Relaxed surfaces of Sc3Pd3Mg2 (P4/mmm)

Miller indices refer to the conventional cell with roughly a = 3.3 Å, c = 13.6 Å. A slab's termination, or an adsorbate's site, needn't be the most stable one. Unless it was free, the lattice is the bulk crystal's, which may come from another functional.

A (001) slab (2 Mg, 3 Pd and 3 Sc atoms), relaxed in r2SCAN with the first 2 atoms held:
8
Lattice="3.3272 0 0 0 3.3272 0 0 0 26.2763" pbc="T T F"
Mg 0 0 12.746
Pd 1.664 1.664 14.217
Sc 1.664 1.664 7.46
Pd 0 0 8.909
Sc 1.664 1.664 10.575
Sc 0 0 15.79
Pd 1.664 1.664 17.374
Mg 0 0 18.812

A (104) slab (10 Mg, 15 Pd and 15 Sc atoms), relaxed in r2SCAN:
40
Lattice="3.3272 0 0 0 18.9741 0 0 0 24.8639" pbc="T T F"
Mg 0 1.892 7.199
Sc 1.664 9.241 7.447
Sc 1.664 5.015 7.69
Mg 0 12.122 7.787
Sc 0 16.675 7.762
Pd 1.664 14.402 8.019
Pd 1.664 18.871 7.98
Pd 0 7.22 8.062
Sc 1.664 2.518 9.935
Pd 0 4.797 9.939
Pd 1.664 16.6 9.984
Mg 0 18.785 10.021
Sc 1.664 7.152 10.129
Mg 0 9.829 10.133
Sc 0 14.286 10.112
Pd 1.664 12.023 10.162
Mg 0 16.518 12.141
Sc 1.664 4.673 12.232
Pd 0 2.486 12.432
Pd 1.664 9.652 12.414
Sc 0 11.973 12.432
Pd 1.664 14.294 12.45
Sc 1.664 0.298 12.632
Mg 0 7.428 12.723
Pd 1.664 11.923 14.701
Mg 0 14.117 14.731
Sc 1.664 16.794 14.735
Mg 0 5.161 14.843
Sc 0 9.66 14.752
Pd 0 0.175 14.924
Sc 1.664 2.454 14.929
Pd 1.664 7.345 14.88
Pd 1.664 9.544 16.845
Pd 0 16.726 16.801
Pd 1.664 5.075 16.884
Sc 0 7.27 17.102
Mg 0 11.824 17.077
Sc 1.664 18.931 17.174
Sc 1.664 14.705 17.417
Mg 0 3.08 17.665
